Computed properties of RbLiMgO2 (C2/m)

RbLiMgO2 was modelled from KLiMgO2 (C2/m; itself a constructed crystal) by replacing K by Rb.

Method
Structure relaxed by HSE06 in our DFT code. Relaxed separately: r2SCAN (our DFT code) and the machine-learned potential MACE-MPA-0.

Computing times, on virtual CPUs of a shared AMD EPYC server
Method | k-points | One run
HSE06 (our DFT code) | 10×10×10 | 48 s on 16 CPUs
r2SCAN (our DFT code) | 10×10×10 | 2.6 min on 1 CPU
SCAN+rVV10 (VASP) | 10×10×10 | not given
MACE-MPA-0 | n/a | under 1 s on 1 CPU
One run is the wall time to compute the 10-atom cell from scratch, at fixed geometry with those k-points, plus any analysis of its bands, orbitals and charges, which differs between methods.

Structure
The crystal is monoclinic (C2/m). Its primitive cell in JSON:
{"lattice_angstrom": [[0.0, -3.3954, 0.0], [-5.4449, 1.6977, -0.0942], [-1.3875, 1.6977, -7.5718]], "species": ["Li", "Li", "O", "O", "O", "O", "Mg", "Mg", "Rb", "Rb"], "fractional": [[0.6663, 0.8783, 0.4543], [0.3337, 0.1217, 0.5457], [0.8477, 0.2448, 0.4505], [0.1523, 0.7552, 0.5495], [0.5317, 0.2758, 0.7877], [0.4683, 0.7242, 0.2123], [0.9659, 0.6027, 0.3291], [0.0341, 0.3973, 0.6709], [0.8348, 0.8031, 0.8664], [0.1652, 0.1969, 0.1336]]}

Properties
Property | Method and value
Band gap (eV) | HSE06 gives 4.93, r2SCAN gives 4.10
Formation energy (eV/atom) | HSE06 gives −1.945, r2SCAN gives −2.102, MACE-MPA-0 gives −2.017
Volume per atom (Å³) | HSE06 gives 13.95, r2SCAN gives 13.89, MACE-MPA-0 gives 14.72
Harmonic-mean electron mass (m_e) | r2SCAN gives 0.421

In HSE06 the gap is indirect.

Stability
At 0 K, PBEsol in our DFT code finds no imaginary vibration at the zone centre, though MACE-MPA-0 finds it unstable against strain.